Relaxed surfaces of GeO2 (P3121)

Miller indices refer to the conventional cell with roughly a = 5.0 Å, c = 5.7 Å. A slab's termination, or an adsorbate's site, needn't be the most stable one. Unless it was free, the lattice is the bulk crystal's, which may come from another functional.

A (0001) slab (9 Ge and 18 O atoms), relaxed in r2SCAN with the first 13 atoms held:
27
Lattice="4.9923 0 0 -2.4962 4.3235 0 0 0 30.062" pbc="T T F"
Ge 2.254 0 11.246
O -1.273 3.015 11.758
O 3.248 0.405 12.627
Ge -1.127 1.952 13.139
O 0.521 1.714 13.651
O 3.017 2.61 14.519
Ge 1.369 2.372 15.031
O 0.751 3.918 15.543
O 1.223 1.308 16.411
Ge 2.254 0 16.923
O -1.273 3.015 17.435
O 3.248 0.405 18.304
Ge -1.127 1.952 18.816
O 2.715 0.836 7.782
O 0.371 2.339 7.875
O -2.22 3.86 7.996
Ge 1.1 3.815 8.428
Ge 1.146 0.942 8.532
O 1.04 3.842 10.165
O 1.232 1.062 10.3
O 0.303 1.598 19.762
O 2.807 2.821 19.897
Ge 0.243 1.464 21.53
Ge 2.754 2.86 21.634
O 4.453 0.007 22.066
O 1.84 1.491 22.187
O -0.633 2.769 22.28

A (0001) slab (12 Ge and 24 O atoms), relaxed in r2SCAN with the first 12 atoms held:
36
Lattice="4.9923 0 0 -2.4962 4.3235 0 0 0 35.7388" pbc="T T F"
O 3.017 2.61 14.519
Ge 1.369 2.372 15.031
O 0.751 3.918 15.543
O 1.223 1.308 16.411
Ge 2.254 0 16.923
O -1.273 3.015 17.435
O 3.248 0.405 18.304
Ge -1.127 1.952 18.816
O 0.521 1.714 19.327
O 3.017 2.61 20.196
Ge 1.369 2.372 20.708
O 0.751 3.918 21.22
O 2.921 0.708 7.81
O 0.561 2.23 7.913
O -2.034 3.736 7.994
Ge 1.339 0.815 8.525
Ge 1.302 3.695 8.48
O 1.267 3.736 10.229
O 1.417 0.913 10.282
Ge -0.087 4.159 11.241
O -1.136 2.838 11.69
O 3.09 0.397 12.741
Ge 3.86 1.903 13.16
O 0.517 1.672 13.67
O 1.19 1.284 22.069
Ge -0.282 4.294 22.579
O -1.201 2.875 22.998
O 3.026 0.435 24.049
Ge 3.645 2.004 24.498
O 0.082 1.683 25.457
O 2.602 2.965 25.509
Ge 0.037 1.568 27.214
Ge 2.548 2.975 27.259
O 4.252 0.107 27.745
O 1.651 1.601 27.826
O -0.847 2.884 27.929

A (11-21) slab (15 Ge and 30 O atoms), relaxed in r2SCAN with the first 18 atoms held:
45
Lattice="7.5597 0 0 2.6144 7.0932 0 0 0 26.6378" pbc="T T F"
Ge 5.296 6.584 11.118
Ge 4.94 3.444 11.166
O 3.343 2.825 11.52
Ge 1.87 3.683 11.88
O 2.347 5.312 12.302
O 5.88 3.605 12.631
O 6.564 0.901 12.714
O 5 6.668 12.833
O 1.078 2.84 13.182
Ge 6.945 2.462 13.403
Ge 9.202 6.416 13.451
O 7.606 5.797 13.805
Ge 6.133 6.655 14.165
O 3.995 1.19 14.587
O 2.583 6.577 14.916
O 3.268 3.873 14.999
O 6.649 2.546 15.118
O 5.341 5.812 15.467
O 5.306 4.61 7.267
O 3.644 7.082 7.644
Ge 3.988 5.367 7.846
O 8.149 2.73 8.288
O 2.647 4.485 8.534
O 7.808 6.017 8.767
Ge 0.818 1.121 8.977
Ge 8.511 4.383 8.955
Ge 5.46 0.362 9.931
O 7.196 0.311 9.998
O 5.361 2.176 9.965
O 2.191 0.798 10.061
O 4.872 5.035 10.402
O 8.247 3.865 10.625
O 7.049 6.85 11.2
Ge 3.279 2.28 15.742
Ge 3.646 5.445 15.692
O 1.65 1.764 16.098
O 8.045 6.862 16.312
Ge 7.743 2.613 16.491
O 8 4.164 17.214
O 4.134 2.16 17.294
O 2.975 5.471 17.326
Ge 8.772 5.678 17.431
Ge 5.397 0.987 17.597
O 6.914 1.821 17.789
O 8.222 6.728 18.785

A (30-32) slab (24 Ge and 48 O atoms), relaxed in r2SCAN with the first 27 atoms held:
72
Lattice="4.9923 0 0 0 19.0998 0 0 0 24.7069" pbc="T T F"
O 3.017 4.337 10.629
Ge 3.865 5.865 10.667
O 0.751 0.003 10.805
O 1.223 13.634 10.955
Ge 4.75 1.417 11.068
O 1.223 8.3 11.182
O 0.751 2.831 11.332
Ge 3.865 16.069 11.47
O 3.017 17.597 11.508
O 0.521 16.417 11.914
Ge 1.369 17.946 11.952
O 3.248 12.084 12.09
O 3.72 6.615 12.24
Ge 2.254 13.498 12.353
O 3.72 1.281 12.467
O 3.248 14.912 12.617
Ge 1.369 9.05 12.755
O 0.521 10.578 12.793
O 3.017 9.398 13.199
Ge 3.865 10.927 13.237
O 0.751 5.065 13.375
O 1.223 18.695 13.525
Ge 4.75 6.479 13.638
O 1.223 13.362 13.752
O 0.751 7.893 13.902
Ge 3.865 2.031 14.04
O 3.017 3.559 14.078
Ge 1.619 2.919 6.862
O 3.197 2.036 7.002
O 0.276 16.668 7.222
O 0.431 0.42 7.801
O 2.895 18.404 7.789
Ge 1.227 17.964 8.037
Ge 3.729 0.819 8.107
O 0.782 14.07 8.256
O 2.655 9.571 8.532
O 1.24 3.288 8.574
Ge 0.235 15.661 8.715
O 2.884 12.391 9.087
O 0.338 11.328 9.158
Ge 3.652 10.85 9.336
Ge 1.224 12.823 9.392
O 3.213 7.029 9.54
O 1.284 16.896 9.462
O 3.615 1.451 9.736
O 3.87 15.423 9.814
Ge 2.577 8.572 10.036
Ge 1.374 3.975 10.156
O 0.513 5.503 10.205
O 3.655 9.802 10.77
O 3.64 17.147 13.956
O 0.473 2.494 14.622
Ge 1.417 3.982 14.583
Ge 2.575 18.396 14.676
O 3.414 6.492 14.755
O 3.812 11.591 14.875
O 3.235 0.84 15.144
O 1.097 9.936 15.372
Ge 1.18 14.092 15.351
Ge 3.604 16.094 15.395
O 0.279 15.581 15.588
O 2.826 14.563 15.678
Ge 0.098 11.249 16.042
O 1.363 4.987 16.098
O 2.614 17.398 16.176
Ge 3.217 6.796 16.455
O 0.766 12.806 16.465
Ge 0.715 8.797 16.718
O 2.575 5.153 16.916
O 4.815 7.303 16.965
O 2.297 8.147 17.07
O 4.829 10.19 17.473

A (11-22) slab (18 Ge and 36 O atoms), relaxed in r2SCAN with the first 22 atoms held:
54
Lattice="7.5597 0 0 0 8.6469 0 0 0 26.5451" pbc="T T F"
O 5.26 1.308 11.375
O 2.503 0.405 11.645
O 6.224 3.918 11.594
Ge 4.195 0 11.811
Ge 1.71 1.952 11.771
O 7.145 6.933 12.097
Ge 6.2 2.372 12.396
O 2.843 3.015 12.573
O 0.237 1.714 12.671
O 3.612 5.632 13.249
O 0.854 4.729 13.52
O 4.576 8.242 13.468
Ge 0.062 6.275 13.646
Ge 2.547 4.323 13.685
O 5.497 2.61 13.972
Ge 4.552 6.695 14.27
O 1.195 7.339 14.448
O 6.149 6.037 14.545
O 1.963 1.308 15.124
O 2.927 3.918 15.343
O 6.766 0.405 15.394
Ge 5.973 1.952 15.52
O 1.283 2.006 7.905
O 6.326 0.764 8.119
O 2.387 4.885 8.546
Ge 0.526 0.595 8.676
O 1.24 7.653 8.688
O 3.718 2.061 8.841
Ge 5.413 1.976 8.909
Ge 2.259 3.166 8.868
O 6.29 3.447 8.906
O 6.814 6.112 9.555
Ge 3.125 6.061 9.934
Ge 5.981 4.733 10.109
O 4.25 4.778 10.215
O 0.093 0.359 10.4
O 1.389 2.915 10.36
Ge 0.363 7.192 10.472
O 4.236 7.451 10.45
O 1.771 6.223 10.971
Ge 0.881 8.621 15.569
O 3.751 6.506 15.827
Ge 2.909 2.324 16.245
O 0.567 5.448 16.193
O 4.468 1.55 16.294
O 7.107 2.915 16.47
Ge 3.486 5.02 16.899
O 5.127 4.509 17.14
Ge 6.845 4.564 17.069
O 1.05 8.097 17.249
O 2.714 3.371 17.619
Ge 1.062 6.382 17.648
O 2.673 5.968 18.149
O 7.35 5.495 18.541

A (11-22) slab (27 Ge and 54 O atoms), relaxed in r2SCAN with the first 22 atoms held:
81
Lattice="7.5597 0 0 0 8.6469 0 0 0 32.1684" pbc="T T F"
O 5.497 2.61 13.972
Ge 4.552 6.695 14.27
O 1.195 7.339 14.448
O 6.149 6.037 14.545
O 1.963 1.308 15.124
O 2.927 3.918 15.343
O 6.766 0.405 15.394
Ge 5.973 1.952 15.52
Ge 0.899 0 15.56
O 3.848 6.933 15.846
Ge 2.904 2.372 16.145
O 7.106 3.015 16.322
O 4.5 1.714 16.42
O 0.315 5.632 16.998
O 1.279 8.242 17.217
O 5.117 4.729 17.269
Ge 6.81 4.323 17.434
Ge 4.325 6.275 17.395
O 2.2 2.61 17.721
Ge 1.255 6.695 18.019
O 5.457 7.339 18.197
O 2.852 6.037 18.294
O 1.136 2.025 8.029
O 6.153 0.748 8.283
Ge 0.341 0.601 8.723
O 2.519 4.758 8.659
O 1.001 7.635 8.66
O 3.608 1.949 8.954
Ge 2.213 3.044 9.004
O 6.158 3.329 9.19
Ge 5.286 1.845 9.3
O 6.75 6.002 9.637
Ge 3.108 5.858 10.011
O 4.149 7.375 10.232
Ge 5.97 4.654 10.336
Ge 0.313 7.175 10.42
O 0.074 0.363 10.482
O 1.396 2.971 10.548
O 4.246 4.707 10.644
O 1.742 6.247 10.978
O 5.19 1.345 11.196
O 2.492 0.433 11.624
Ge 4.103 8.466 11.611
O 6.496 3.937 11.835
Ge 1.705 1.949 11.929
O 7.063 6.969 12.07
Ge 6.255 2.342 12.442
O 0.239 1.653 12.841
O 2.877 2.907 12.796
O 3.583 5.655 13.262
O 4.622 8.158 13.25
O 0.852 4.76 13.557
Ge 0.045 6.315 13.58
Ge 2.528 4.344 13.715
O 6.321 1.373 18.604
Ge 5.223 0.132 19.115
O 3.539 0.547 19.116
O 7.142 3.956 19.121
Ge 2.701 2.075 19.319
O 0.641 7.039 19.621
Ge 7.127 2.358 19.827
O 3.76 3.305 19.999
O 1.186 1.783 20.15
O 5.847 8.303 20.698
O 1.723 4.817 21.06
O 4.383 5.843 21.073
Ge 0.989 6.379 21.204
O 6.213 2.247 21.307
Ge 3.398 4.418 21.299
O 3.156 1.296 21.826
Ge 5.543 6.906 21.781
O 7.037 6.05 22.005
O 2.079 7.356 22.19
Ge 6.136 0.925 22.526
Ge 1.919 0.366 22.737
O 0.222 0.569 22.888
O 3.527 3.862 22.96
O 5.268 8.047 23.07
Ge 3.7 2.158 23.328
O 5.358 1.922 23.766
O 2.535 1.166 24.233
